Relaxed point defects in LaScSe3 (Pnma)

Each is one defect in a periodic cell, named by the atoms that it adds and removes. Nearby atoms may have rearranged, and its site needn't be the most stable one. Unless it was free, the lattice is the bulk crystal's, which may come from another functional.

One Se vacancy (La12Sc12Se35, charge +2), loosely relaxed in r2SCAN+rVV10:
59
Lattice="-7.5392 0 6.7754 0 -10.0136 6.7754 7.5392 10.0136 6.7754" pbc="T T T"
Sc -0.008 0.004 3.434
Se 0.268 -2.498 4.245
Se 2.36 0.615 4.598
Se 2.365 4.447 4.587
Se -1.397 -5.609 5.58
Se -1.44 0.65 5.621
Se -3.451 -2.58 5.822
La 0.683 -7.516 6.488
La 0.771 2.518 6.543
Sc -3.751 -0.224 6.635
Sc 3.752 0.006 6.827
Sc 3.77 5.039 6.806
La -0.723 -2.58 7.077
Se 3.578 2.512 7.565
Se 1.381 5.565 7.946
Se 1.462 -4.547 7.969
Se 1.405 -0.629 7.956
Se -6.081 -0.456 7.952
Se -2.419 -0.504 8.905
Se -2.385 -4.432 8.976
Se 5.184 5.613 8.997
Se 5.176 9.443 8.99
Se -0.184 -7.514 9.324
Se -0.336 2.497 9.317
La -4.541 -2.458 9.835
La 2.975 7.5 9.817
La 2.986 -2.541 9.961
Sc 0.003 -0.003 10.146
Sc -7.53 -5.002 10.153
Sc -0.017 -5.022 10.195
Sc -0.01 5.009 10.16
La -2.976 -7.516 10.354
La 4.533 2.496 10.41
La -2.96 2.515 10.692
Se 0.177 -2.515 10.971
Se 0.234 7.515 10.995
Se 2.358 0.574 11.331
Se 2.354 4.399 11.321
Se -5.161 -9.355 11.389
Se -5.152 -5.675 11.392
Se -1.454 -5.648 12.39
Se -1.382 0.562 12.394
Se 6.133 0.593 12.365
Se -1.38 4.451 12.398
Se -3.47 -2.433 12.604
Se 4.022 -2.496 12.745
La 0.782 2.496 13.281
Sc -3.771 -4.783 13.432
Sc 3.763 0 13.545
Sc 3.758 4.968 13.54
La -0.747 -2.49 13.837
La -0.744 7.558 13.832
Se 3.543 2.498 14.355
Se 1.407 -0.568 14.741
Se 1.428 5.631 14.742
Se -2.44 -4.51 15.713
Se -2.384 -0.628 15.775
Se -0.231 2.507 16.099
Sc -0.013 0.003 16.931

One Se vacancy (La12Sc12Se35, charge +1, atomic moments summing to 0.4 μB), loosely relaxed in r2SCAN+rVV10:
59
Lattice="-7.5392 0 6.7754 0 -10.0136 6.7754 7.5392 10.0136 6.7754" pbc="T T T"
Sc -0.009 0.01 3.419
Se 0.258 -2.495 4.236
Se 2.364 0.612 4.587
Se 2.374 4.427 4.574
Se -1.376 -5.61 5.601
Se -1.416 0.635 5.621
Se -3.506 -2.51 5.897
La 0.781 2.516 6.526
Sc -3.769 -0.073 6.7
Sc 3.756 -0.007 6.803
Sc 3.776 5.021 6.796
La -0.751 -2.541 7.053
Se 3.557 2.501 7.604
Se 1.427 -4.507 7.96
Se 1.405 -0.628 7.961
Se -6.11 -0.489 7.958
Se 1.389 5.578 7.95
Se -2.408 -0.502 8.942
Se -2.374 -4.406 8.979
Se 5.176 5.616 8.991
Se 5.171 9.434 8.989
Se -0.211 -7.512 9.317
Se -0.269 2.493 9.313
La 2.994 -2.55 9.93
La -4.538 -2.465 9.856
La 2.977 7.512 9.863
Sc -7.534 -5.003 10.156
Sc -0.013 -5.024 10.184
Sc 0.004 -0.008 10.158
Sc -0.004 5.001 10.162
La -2.982 -7.515 10.405
La 4.545 2.504 10.432
La -2.984 2.503 10.496
Se 0.203 -2.514 10.99
Se 0.215 7.509 10.989
Se -5.167 -9.395 11.346
Se -5.16 -5.635 11.336
Se 2.369 0.581 11.335
Se 2.366 4.412 11.33
Se -1.428 -5.636 12.386
Se -1.407 0.589 12.368
Se 6.16 0.609 12.383
Se -1.406 4.403 12.367
Se -3.517 -2.501 12.668
Se 4.022 -2.498 12.726
La -6.724 -7.508 13.298
La 0.782 2.492 13.272
Sc -3.787 -4.934 13.474
Sc 3.773 0.01 13.548
Sc 3.772 4.994 13.541
La -0.771 -2.511 13.832
La -0.753 7.551 13.826
Se 3.533 2.509 14.384
Se 1.398 -0.589 14.723
Se 1.416 5.633 14.731
Se -2.425 -4.526 15.729
Se -2.378 -0.63 15.763
Se -0.245 2.508 16.078
Sc -0.007 0.009 16.934

One La vacancy (La11Sc12Se36, charge -3), loosely relaxed in r2SCAN+rVV10:
59
Lattice="-7.5392 0 6.7754 0 -10.0136 6.7754 7.5392 10.0136 6.7754" pbc="T T T"
Sc 0.051 0.047 3.474
Se 0.218 -2.521 4.197
Se 2.476 0.462 4.445
Se 2.473 4.524 4.461
Se -1.412 -5.632 5.567
Se -1.382 0.602 5.617
Se -3.551 -2.523 5.938
Sc -3.695 0.015 6.734
Sc -3.753 -5.028 6.801
Sc 3.646 0.033 6.777
Sc 3.654 4.978 6.776
La -0.768 -2.526 7.024
La 6.736 7.505 7.092
Se 3.385 2.504 7.517
Se -3.99 2.492 7.672
Se 1.371 -4.491 7.926
Se -6.162 -0.572 7.918
Se 1.413 -0.728 8.014
Se 1.404 5.727 8.011
Se -2.316 -0.623 8.942
Se -2.357 -4.402 8.978
Se 5.13 5.585 9.005
Se 5.179 9.432 8.962
Se -0.255 -7.52 9.28
Se -0.161 2.507 9.468
La 2.995 -2.605 9.895
La -4.538 -2.444 9.89
La 2.971 7.564 9.888
Sc 0.011 0.007 10.143
La 4.503 2.521 10.248
Sc 0.009 5.004 10.154
Sc 0.037 -5.063 10.259
La -2.934 -7.519 10.491
La -2.94 2.495 10.513
Se 0.246 -2.515 11.031
Se 0.233 7.543 11.06
Se -5.177 -9.411 11.334
Se -5.177 -5.628 11.326
Se 2.404 0.585 11.337
Se 2.404 4.443 11.347
Se 6.112 0.67 12.342
Se -1.395 -5.644 12.392
Se -1.413 0.502 12.411
Se -1.414 4.501 12.411
Se -3.576 -2.514 12.72
Se 4.004 -2.478 12.727
La 0.749 2.502 13.122
La -6.733 -7.506 13.3
Sc -3.703 -5.038 13.505
Sc 3.776 0.034 13.555
La -0.811 -2.489 13.8
Se 3.446 2.513 14.464
Se 1.379 -0.562 14.724
Se 1.405 5.624 14.738
Se -2.317 -4.413 15.724
Se -2.402 -0.588 15.762
Se -0.249 2.508 15.996
Sc -0.041 0.019 16.929
Sc -0.006 4.985 16.923

One Sc vacancy (La12Sc11Se36, charge -3), relaxed in r2SCAN+rVV10:
59
Lattice="-7.5392 0 6.7754 0 -10.0136 6.7754 7.5392 10.0136 6.7754" pbc="T T T"
Sc 0.037 -4.992 3.458
Se 0.138 -2.492 4.081
Se 2.478 0.544 4.549
Se 2.402 4.442 4.548
Se -1.406 -5.629 5.628
Se -1.451 0.476 5.608
Se -3.575 -2.532 5.915
La 0.739 2.33 6.241
La 0.773 -7.551 6.673
Sc -3.771 -4.992 6.83
Sc -3.764 -0.003 6.774
Sc 3.769 5.006 6.774
La -0.78 -2.455 6.876
La 6.799 7.686 7.309
Se -3.967 2.527 7.629
Se 3.437 2.501 7.628
Se 1.401 -4.379 7.919
Se 1.425 -0.624 7.931
Se -6.082 -0.472 7.935
Se 1.407 5.66 7.972
Se -2.392 -4.303 8.984
Se -2.333 -0.595 8.991
Se 5.135 5.569 9.002
Se 5.056 9.466 9.003
Se -0.216 2.511 9.211
Se -0.137 -7.526 9.47
La 2.993 -2.528 9.911
La -4.662 -2.325 9.869
La 2.959 7.552 9.894
Sc -0.038 -5.026 10.09
Sc 0.018 0.008 10.118
Sc 0 5.008 10.161
La -2.965 2.454 10.428
La 4.545 2.525 10.415
La -2.875 -7.69 10.457
Se 0.267 -2.496 11.032
Se 0.218 7.502 11.117
Se -5.208 -9.424 11.342
Se -5.148 -5.711 11.336
Se 2.378 0.6 11.336
Se 2.363 4.401 11.36
Se -1.411 4.349 12.348
Se -1.386 -5.603 12.359
Se -1.341 0.578 12.376
Se 6.116 0.622 12.394
Se -3.524 -2.516 12.659
Se 4.101 -2.503 12.698
La 0.795 2.504 13.286
Sc -3.772 -5.023 13.493
Sc -3.746 0.009 13.505
Sc 3.746 -0.01 13.595
La -0.796 -2.503 13.813
Se 3.524 2.514 14.442
Se 1.342 -0.582 14.725
Se 1.385 5.603 14.742
Se -2.362 -4.405 15.737
Se -2.379 -0.603 15.764
Se -0.27 2.492 16.067
Sc -0.017 -0.012 16.982

One Sc vacancy (La12Sc11Se36, charge -2, atomic moments summing to 0.7 μB), relaxed in r2SCAN+rVV10:
59
Lattice="-7.5392 0 6.7754 0 -10.0136 6.7754 7.5392 10.0136 6.7754" pbc="T T T"
Sc 0.019 -4.977 3.445
Se 0.127 -2.461 4.094
Se 2.486 0.532 4.534
Se 2.411 4.437 4.542
Se -1.414 -5.608 5.63
Se -1.45 0.454 5.595
Se -3.595 -2.527 5.948
La 0.763 2.344 6.236
La 0.78 -7.52 6.647
Sc -3.78 -5.002 6.834
Sc -3.769 0.001 6.774
Sc 3.768 5.005 6.775
La -0.779 -2.499 6.902
La 6.773 7.673 7.312
Se -3.943 2.529 7.601
Se 3.447 2.494 7.62
Se 1.414 -4.41 7.919
Se 1.425 -0.642 7.917
Se -6.088 -0.457 7.954
Se 1.41 5.666 7.977
Se -2.387 -4.339 8.999
Se -2.337 -0.597 8.977
Se 5.125 5.579 9.007
Se 5.053 9.48 9.022
Se -0.209 2.506 9.19
Se -0.127 -7.556 9.454
La 3.002 -2.525 9.91
La -4.647 -2.359 9.892
La 2.949 7.556 9.904
Sc -0.022 -5.039 10.102
Sc 0.028 0.013 10.109
Sc -0.001 5.007 10.162
La -2.893 -7.654 10.431
La -2.95 2.457 10.421
La 4.536 2.525 10.412
Se 0.262 -2.504 11.011
Se 0.211 7.505 11.137
Se -5.2 -9.419 11.347
Se -5.156 -5.675 11.325
Se 2.374 0.597 11.34
Se 2.356 4.399 11.369
Se -1.414 4.349 12.347
Se -1.377 -5.619 12.353
Se -1.341 0.564 12.361
Se 6.111 0.642 12.406
Se -3.509 -2.518 12.654
Se 4.089 -2.5 12.704
La 0.775 2.498 13.294
Sc -3.76 -5.01 13.488
Sc -3.741 0.004 13.506
Sc 3.743 -0.01 13.598
La -0.781 -2.498 13.806
Se 3.509 2.516 14.44
Se 1.339 -0.569 14.738
Se 1.377 5.619 14.746
Se -2.356 -4.403 15.731
Se -2.373 -0.599 15.764
Se -0.263 2.5 16.091
Sc -0.027 -0.016 16.993

One interstitial Se atom (La12Sc12Se37, charge -2), loosely relaxed in r2SCAN+rVV10:
61
Lattice="-7.5392 0 6.7754 0 -10.0136 6.7754 7.5392 10.0136 6.7754" pbc="T T T"
Sc 0.082 0.006 3.266
Se 0.291 -2.544 4.168
Se 2.407 0.584 4.534
Se 2.39 4.359 4.546
Se -1.319 0.286 5.407
Se -1.444 -5.538 5.53
Se -3.577 -2.411 6.033
La 0.61 -7.508 6.349
La 0.688 2.486 6.496
Sc 3.745 4.991 6.73
Sc -3.747 -4.951 6.804
Sc -3.688 0.328 6.941
La -0.775 -2.443 6.964
Se -2.182 2.5 7.258
Se 3.505 2.491 7.592
Se 1.422 -4.305 7.886
Se -6.12 -0.706 7.889
Se 1.391 -0.529 7.934
Se 1.414 5.617 7.966
Se -4.892 2.507 8.191
Se -2.326 -4.338 8.944
Se 5.19 9.342 8.934
Se 5.171 5.554 8.969
Se -2.306 -0.575 9.052
Se -0.451 -7.515 9.227
Se 0.074 2.525 9.591
La 3.032 -2.484 9.779
La -4.498 -2.484 9.898
La 3.05 7.485 9.977
Sc -7.492 -5.021 10.145
Sc 0.084 -5.013 10.05
Sc 0.063 -0.015 10.211
Sc 0.045 5.053 10.205
La -2.876 2.499 10.28
La 4.562 2.523 10.36
La -2.979 -7.507 10.543
Se 0.366 -2.486 10.997
Se 0.283 7.537 11.055
Se 2.459 4.491 11.348
Se -5.147 -9.393 11.4
Se -5.141 -5.625 11.398
Se 2.451 0.59 11.358
Se -1.301 -5.293 12.198
Se 6.089 0.558 12.298
Se -1.349 0.568 12.41
Se -1.369 4.43 12.4
Se 4.025 -2.524 12.631
Se -3.583 -2.572 12.771
La 0.84 2.524 13.199
Sc -3.763 -0.027 13.492
Sc 3.777 -0.02 13.574
Sc -3.679 -5.34 13.703
La -0.792 -2.523 13.734
La -0.792 7.449 13.837
Se 3.534 2.506 14.451
Se 1.436 -0.65 14.741
Se 1.421 5.56 14.732
Se -2.326 -0.586 15.719
Se -2.311 -4.414 15.813
Se -0.2 2.487 16.062
Sc 0.046 -0.007 16.912

One interstitial Se atom (La12Sc12Se37, charge -1, atomic moments summing to 0.7 μB), relaxed in r2SCAN+rVV10:
61
Lattice="-7.5392 0 6.7754 0 -10.0136 6.7754 7.5392 10.0136 6.7754" pbc="T T T"
Sc 0.092 -0.015 3.27
Se 0.301 -2.54 4.189
Se 2.408 0.586 4.546
Se 2.391 4.359 4.558
Se -1.275 0.341 5.438
Se -1.439 -5.534 5.532
Se -3.558 -2.429 6.007
La 0.61 -7.507 6.294
La 0.71 2.48 6.534
Sc 3.749 4.991 6.737
Sc -3.745 -4.968 6.801
Sc -3.764 0.198 6.894
La -0.77 -2.424 6.98
Se -2.476 2.504 7.131
Se 3.526 2.49 7.588
Se 1.428 -4.274 7.891
Se -6.118 -0.732 7.89
Se 1.411 -0.529 7.948
Se 1.424 5.611 7.973
Se -4.861 2.508 8.23
Se 5.201 9.356 8.948
Se -2.316 -4.36 8.954
Se -2.323 -0.551 9.032
Se 5.177 5.553 8.968
Se -0.352 -7.516 9.197
Se 0.023 2.525 9.515
La 3.036 -2.47 9.827
La -4.492 -2.505 9.904
La 3.047 7.484 9.955
Sc -7.504 -5.007 10.136
Sc 0.098 -4.997 10.054
Sc 0.056 -0.005 10.201
Sc 0.045 5.045 10.197
La -2.871 2.5 10.362
La 4.56 2.517 10.37
La -2.932 -7.503 10.537
Se 0.339 -2.481 10.993
Se 0.286 7.531 11.045
Se -5.137 -9.392 11.382
Se -5.128 -5.621 11.38
Se 2.436 0.601 11.363
Se 2.445 4.465 11.351
Se -1.252 -5.35 12.23
Se 6.096 0.545 12.305
Se -1.345 0.581 12.408
Se -1.363 4.43 12.397
Se -3.549 -2.561 12.75
Se 4.016 -2.52 12.662
La 0.843 2.526 13.249
Sc -3.758 -0.025 13.5
Sc 3.782 -0.011 13.578
Sc -3.743 -5.2 13.661
La -0.771 -2.529 13.752
La -0.793 7.441 13.823
Se 3.559 2.508 14.458
Se 1.436 -0.637 14.74
Se 1.423 5.556 14.731
Se -2.324 -0.59 15.716
Se -2.325 -4.428 15.803
Se -0.186 2.489 16.105
Sc 0.034 -0.02 16.907

One interstitial La atom (La13Sc12Se36, charge +3), loosely relaxed in r2SCAN+rVV10:
61
Lattice="-7.5392 0 6.7754 0 -10.0136 6.7754 7.5392 10.0136 6.7754" pbc="T T T"
Sc 0.002 0.075 3.421
Se 0.125 -2.515 4.039
Se 2.374 0.653 4.478
Se 2.412 4.564 4.505
Se -1.443 -5.68 5.6
Se -1.424 0.628 5.594
Se -3.62 -2.504 5.839
La 0.738 2.58 6.42
La 0.707 -7.617 6.485
Sc -3.78 -0.01 6.73
Sc 3.726 4.897 6.84
La -0.927 -2.487 6.894
Se -4.049 2.499 7.539
Se 3.459 2.462 7.65
La 6.769 7.512 7.599
Se 1.215 -4.591 7.701
Se 1.225 -0.405 7.717
Se -6.151 -0.526 7.938
Se 1.289 5.579 7.877
Se -2.398 -4.392 8.93
Se -2.401 -0.601 8.93
La 2.623 -2.506 9.008
Se 5.109 5.422 9.091
Se 5.122 9.606 9.07
Se -0.205 -7.482 9.323
Se -0.272 2.523 9.27
La 3.02 7.52 9.743
La -4.568 -2.506 9.827
Sc -0.026 -4.993 10.078
Sc -0.041 0.035 10.084
Sc 0.126 4.928 10.087
La -3.05 2.574 10.325
La -2.995 -7.527 10.357
La 4.5 2.467 10.456
Se 0.336 -2.474 10.818
Se -5.202 -5.669 11.248
Se 0.46 7.497 11.216
Se -5.188 -9.411 11.304
Se 2.348 0.532 11.312
Se 2.352 4.387 11.316
Se -1.434 -5.507 12.278
Se 6.042 0.338 12.278
Se -1.441 0.612 12.29
Se -1.491 4.608 12.272
Se -3.751 -2.502 12.748
La 0.723 2.544 13.22
Sc -3.817 -5.103 13.371
Se 3.803 -2.51 13.427
Sc -3.787 0.086 13.386
Sc 3.739 5.034 13.518
La -0.819 -2.517 13.557
Sc 3.687 0.101 13.596
Se 3.469 2.544 14.355
Se 1.277 -0.588 14.646
Se 1.373 5.529 14.728
Se -2.393 -4.431 15.607
Se -2.384 -0.645 15.612
Se -0.311 2.455 16.032
Sc 0.108 0.048 16.865
Sc -0.02 4.9 16.969
La -2.283 -2.547 17.841

One interstitial La atom (La13Sc12Se36, charge +2, atomic moments summing to 0.6 μB), loosely relaxed in r2SCAN+rVV10:
61
Lattice="-7.5392 0 6.7754 0 -10.0136 6.7754 7.5392 10.0136 6.7754" pbc="T T T"
Sc 0 0.059 3.413
Se 0.147 -2.515 4.065
Se 2.376 0.66 4.479
Se 2.41 4.544 4.511
Se -1.449 -5.696 5.597
Se -1.433 0.643 5.588
Se -3.591 -2.508 5.842
La 0.737 2.572 6.427
La 0.722 -7.613 6.476
Sc -3.778 -0.014 6.721
Sc 3.714 4.899 6.849
La -0.889 -2.486 6.923
Se -4.037 2.494 7.543
La 6.757 7.514 7.473
Se 1.211 -4.611 7.693
Se 1.222 -0.384 7.708
Se 3.46 2.461 7.65
Se -6.15 -0.542 7.941
Se 1.273 5.563 7.877
Se -2.398 -4.396 8.927
Se -2.4 -0.6 8.93
La 2.679 -2.507 9.012
Se 5.121 5.431 9.083
Se 5.134 9.6 9.065
Se -0.206 -7.491 9.313
Se -0.255 2.523 9.287
La 3.017 7.519 9.749
La -4.568 -2.507 9.829
Sc -0.017 -5 10.074
Sc -0.029 0.037 10.076
Sc 0.09 4.96 10.093
La -3.038 2.573 10.327
La -2.987 -7.523 10.362
La 4.508 2.471 10.445
Se 0.334 -2.479 10.814
La 5.152 -2.534 11.101
Se 0.449 7.497 11.179
Se -5.187 -9.414 11.298
Se -5.193 -5.669 11.255
Se 2.358 0.531 11.313
Se 2.349 4.383 11.313
Se -1.431 -5.518 12.273
Se 6.033 0.356 12.289
Se -1.439 0.621 12.278
Se -1.5 4.6 12.287
Se -3.736 -2.501 12.732
La 0.719 2.548 13.218
Sc -3.813 -5.097 13.396
Sc -3.78 0.082 13.396
Se 3.739 -2.508 13.48
Sc 3.738 5.03 13.508
La -0.821 -2.518 13.561
Sc 3.679 0.1 13.61
Se 3.455 2.546 14.37
Se 1.261 -0.57 14.647
Se 1.374 5.542 14.729
Se -2.37 -4.453 15.603
Se -2.362 -0.615 15.598
Se -0.296 2.463 16.043
Sc 0.08 0.029 16.868
Sc -0.016 4.916 16.965

One interstitial Sc atom (La12Sc13Se36, charge +3), relaxed in r2SCAN+rVV10:
61
Lattice="-7.5392 0 6.7754 0 -10.0136 6.7754 7.5392 10.0136 6.7754" pbc="T T T"
Sc -0.016 -4.908 3.368
Sc -0.021 0.04 3.392
Se 0.252 -2.415 4.285
Se 2.461 4.519 4.51
Se 2.429 0.555 4.567
Se -1.421 -5.484 5.564
Se -1.433 0.819 5.729
Se -3.535 -2.409 5.929
La 1.151 2.55 6.303
La 0.652 -7.444 6.434
Sc -3.78 -4.913 6.756
Sc -3.899 0.003 6.797
Sc 3.834 5.123 6.799
La -0.797 -2.422 7.07
Se 3.768 2.532 7.488
Sc -1.885 2.8 7.478
Se 1.353 -4.346 7.929
Se -4.295 2.56 7.908
Se 1.449 5.595 7.92
Se 1.453 -0.581 7.963
Se -6.188 -0.538 7.981
Se -2.369 -4.371 9.003
Se -2.357 -0.458 8.977
Se 5.187 5.694 8.986
Se 5.171 9.52 9.018
Se -0.098 2.502 9.295
Se -0.177 -7.471 9.369
La 3.037 -2.537 9.913
La -4.548 -2.435 9.872
La 3.001 7.575 9.891
Sc 0.005 -4.97 10.097
Sc 0.055 -0.05 10.196
Sc 0.071 5.067 10.161
La -3.029 -7.47 10.258
La 4.542 2.556 10.448
La -2.904 2.49 10.823
Se 0.204 7.557 10.92
Se 0.272 -2.516 11.022
Se -5.176 -5.577 11.302
Se 2.378 0.635 11.33
Se 2.391 4.482 11.323
Se -5.173 -9.335 11.37
Se -1.42 -5.568 12.348
Se 6.142 0.603 12.348
Se -1.294 0.553 12.434
Se -1.313 4.508 12.382
Se -3.426 -2.47 12.64
Se 4.025 -2.441 12.701
La 0.819 2.55 13.344
Sc -3.968 -4.824 13.453
Sc 3.779 0.048 13.531
Sc -3.717 -0.049 13.617
La -0.749 7.563 13.77
La -0.695 -2.455 13.869
Se 3.622 2.575 14.259
Se 1.446 -0.513 14.741
Se 1.419 5.669 14.735
Se -2.328 -4.618 15.632
Se -2.356 -0.622 15.786
Se -0.236 2.575 16.132
Sc 0.018 0.071 16.918

One interstitial Sc atom (La12Sc13Se36, charge +2, atomic moments summing to 0.7 μB), loosely relaxed in r2SCAN+rVV10:
61
Lattice="-7.5392 0 6.7754 0 -10.0136 6.7754 7.5392 10.0136 6.7754" pbc="T T T"
Sc -0.017 -4.923 3.37
Sc -0.011 0.04 3.415
Se 0.251 -2.435 4.278
Se 2.474 4.545 4.493
Se 2.429 0.543 4.56
Se -1.426 -5.501 5.564
Se -1.436 0.769 5.689
Se -3.541 -2.414 5.942
La 1.053 2.589 6.274
La 0.665 -7.449 6.447
Sc -3.777 -4.915 6.762
Sc -3.88 0.031 6.795
Sc 3.823 5.125 6.79
La -0.795 -2.424 7.069
Se 3.731 2.541 7.473
Sc -1.813 2.768 7.493
Se 1.355 -4.358 7.913
Se -4.279 2.554 7.904
Se 1.452 5.622 7.93
Se 1.454 -0.602 7.976
Se -6.187 -0.542 7.975
Se -2.37 -4.361 8.992
Se -2.34 -0.458 8.976
Se 5.18 5.69 8.987
Se 5.175 9.509 9.005
Se -0.185 -7.474 9.358
Se -0.068 2.51 9.37
La 3.036 -2.552 9.891
La -4.545 -2.42 9.866
La 3.003 7.579 9.903
Sc 0.009 -4.973 10.113
Sc 0.061 -0.042 10.201
Sc 0.064 5.076 10.164
La -3.013 -7.473 10.295
La 4.539 2.56 10.417
La -2.918 2.492 10.826
Se 0.214 7.566 10.945
Se 0.275 -2.51 11.02
Se -5.179 -5.586 11.301
Se 2.387 0.644 11.338
Se 2.398 4.49 11.323
Se -5.174 -9.336 11.368
Se -1.424 -5.55 12.319
Se 6.133 0.616 12.343
Se -1.295 0.542 12.445
Se -1.311 4.519 12.391
Se -3.45 -2.47 12.649
Se 4.03 -2.434 12.687
La 0.821 2.555 13.316
Sc -3.934 -4.862 13.451
Sc 3.779 0.053 13.54
Sc -3.739 -0.039 13.614
La -0.759 7.566 13.784
La -0.711 -2.46 13.85
Se 3.599 2.575 14.297
Se 1.439 -0.525 14.741
Se 1.415 5.669 14.741
Se -2.31 -4.591 15.633
Se -2.355 -0.616 15.784
Se -0.24 2.566 16.103
Sc 0.017 0.07 16.919

Se in place of one La atom (La11Sc12Se37, charge +1), relaxed in r2SCAN+rVV10:
60
Lattice="-7.5392 0 6.7754 0 -10.0136 6.7754 7.5392 10.0136 6.7754" pbc="T T T"
Sc 0.153 0.038 3.336
Sc -0.006 -4.978 3.406
Se 0.195 -2.468 4.22
Se 2.461 0.417 4.486
Se 2.45 4.528 4.508
Se -1.402 -5.573 5.601
Se -1.362 0.655 5.653
Se -3.477 -2.476 5.886
Se -0.057 2.461 6.656
Sc -3.837 -0.031 6.837
Sc 3.709 0.005 6.776
Sc 3.68 4.932 6.806
La -0.753 -2.617 7.07
La 6.737 7.464 7.087
Se 3.366 2.465 7.527
Se -3.993 2.477 7.655
Se 1.416 -4.47 7.939
Se -6.158 -0.639 7.902
Se 1.429 -0.756 7.975
Se 1.401 5.689 8.001
Se -2.325 -0.671 8.928
Se 5.15 5.553 8.985
Se 5.202 9.503 9.048
Se -2.351 -4.5 9.061
Se -0.277 2.47 9.067
Se -0.22 -7.529 9.267
La 3.008 7.56 9.846
La -4.53 -2.529 9.962
La 3.026 -2.535 9.99
Sc 0.144 -5.09 10.131
Sc 0.011 -0.144 10.14
Sc 0.01 5.1 10.18
La -3.027 -7.504 10.284
La 4.501 2.507 10.278
La -3.073 2.49 10.503
Se 0.206 -2.586 11.054
Se 0.262 7.544 11.055
Se 2.339 0.593 11.318
Se 2.336 4.376 11.333
Se -5.137 -9.408 11.358
Se -5.137 -5.579 11.35
Se -1.379 0.603 12.3
Se -1.39 4.377 12.326
Se 6.126 0.623 12.371
Se -1.339 -5.707 12.464
Se -3.426 -2.578 12.713
Se 3.984 -2.505 12.818
La -6.757 -7.491 13.225
La 0.757 2.491 13.334
Sc 3.79 0.022 13.518
Sc 3.763 5.018 13.524
Sc -3.801 -5.016 13.619
La -0.726 -2.403 13.906
Se 3.546 2.523 14.318
Se 1.417 5.598 14.741
Se 1.416 -0.488 14.753
Se -2.324 -4.399 15.743
Se -2.371 -0.546 15.757
Se -0.199 2.53 16.155
Sc -0.009 0.029 16.971

Se in place of one La atom (La11Sc12Se37, charge -1), relaxed in r2SCAN+rVV10:
60
Lattice="-7.5392 0 6.7754 0 -10.0136 6.7754 7.5392 10.0136 6.7754" pbc="T T T"
Sc 0.171 0.055 3.353
Se 0.219 -2.475 4.214
Se 2.511 0.403 4.463
Se 2.514 4.543 4.469
Se -1.441 0.657 5.486
Se -1.368 -5.581 5.58
Se -3.443 -2.431 5.866
Se -0.242 2.475 6.423
Sc -3.745 -4.95 6.749
Sc -3.806 0.011 6.834
Sc 3.685 -0.012 6.804
Sc 3.673 4.952 6.817
La -0.739 -2.594 7.072
La 6.741 7.469 7.067
Se 3.389 2.469 7.501
Se -3.975 2.486 7.727
Se 1.414 -4.479 7.933
Se -6.142 -0.619 7.89
Se 1.409 -0.739 7.994
Se 1.373 5.67 7.988
Se -2.283 -0.632 8.911
Se -2.337 -4.459 9.014
Se 5.15 5.586 9.014
Se 5.204 9.479 9.003
Se -0.241 -7.524 9.234
Se -0.092 2.486 9.77
La 2.979 7.552 9.843
La 3.028 -2.553 9.981
La -4.503 -2.49 9.958
Sc -7.524 -4.997 10.142
La -3.052 -7.502 10.212
Sc 0.169 -5.103 10.174
Sc 0.032 -0.068 10.183
Sc 0.015 5.038 10.195
La 4.53 2.532 10.252
La -2.933 2.48 10.599
Se 0.248 7.572 11.039
Se 0.23 -2.586 11.065
Se -5.141 -5.589 11.341
Se 2.445 0.522 11.315
Se 2.434 4.5 11.325
Se -5.146 -9.38 11.354
Se -1.448 -5.713 12.284
Se -1.401 0.454 12.436
Se 6.148 0.673 12.353
Se -1.404 4.535 12.446
Se -3.46 -2.593 12.734
Se 3.985 -2.491 12.808
La 0.74 2.492 13.049
La -6.719 -7.483 13.246
Sc 3.816 0.027 13.536
Sc -3.786 -5.039 13.622
La -0.739 -2.39 13.908
Se 3.472 2.551 14.262
Se 1.46 5.657 14.746
Se 1.439 -0.5 14.752
Se -2.289 -4.41 15.72
Se -2.381 -0.559 15.798
Se -0.212 2.54 15.99
Sc -0.001 0.067 16.945

Se in place of one La atom (La11Sc12Se37, charge -3), loosely relaxed in r2SCAN+rVV10:
60
Lattice="-7.5392 0 6.7754 0 -10.0136 6.7754 7.5392 10.0136 6.7754" pbc="T T T"
Sc 0.001 0.061 3.453
Se 0.168 -2.504 4.178
Se 2.426 0.509 4.446
Se 2.425 4.478 4.487
Se -1.454 -5.624 5.561
Se -1.43 0.617 5.591
Se -3.612 -2.53 5.915
La 0.774 -7.506 6.509
Sc -3.723 0.013 6.718
Sc 3.487 0.073 6.809
Sc 3.507 4.925 6.834
La -0.842 -2.614 6.988
Se 4.494 2.495 7.054
La 6.704 7.487 7.053
Se -4.029 2.49 7.673
Se 1.336 -4.529 7.935
Se -6.197 -0.573 7.908
Se 1.334 -0.874 7.975
Se 2.293 2.518 8.011
Se 1.327 5.872 7.988
Se -2.348 -0.658 8.906
Se 5.155 9.434 8.921
Se -2.417 -4.426 8.977
Se 5.065 5.57 8.995
Se -0.306 -7.524 9.251
Se -0.23 2.506 9.44
La 2.973 -2.63 9.904
La -4.58 -2.443 9.888
La 2.945 7.62 9.867
Sc -0.005 -0.056 10.087
Sc 7.491 5.002 10.15
Sc 0.002 5.062 10.124
La 4.46 2.524 10.172
Sc -0.013 -5.087 10.254
La -2.985 -7.501 10.463
La -2.97 2.511 10.509
Se 0.23 -2.557 11.015
Se 0.212 7.587 11.036
Se -5.206 -9.398 11.321
Se -5.216 -5.609 11.328
Se 2.371 0.559 11.303
Se 2.362 4.43 11.337
Se -1.366 0.392 12.298
Se 6.07 0.676 12.312
Se -1.337 4.62 12.335
Se -1.449 -5.638 12.383
Se -3.657 -2.482 12.726
Se 3.949 -2.519 12.739
La 0.73 2.476 13.1
Sc -3.745 -5.029 13.501
Sc 3.742 0.017 13.507
Sc 3.721 4.975 13.557
La -0.887 -2.422 13.751
Se 3.415 2.501 14.425
Se 1.336 -0.52 14.694
Se 1.375 5.637 14.745
Se -2.347 -4.397 15.705
Se -2.469 -0.547 15.741
Se -0.202 2.532 16.03
Sc -0.07 0.046 16.906
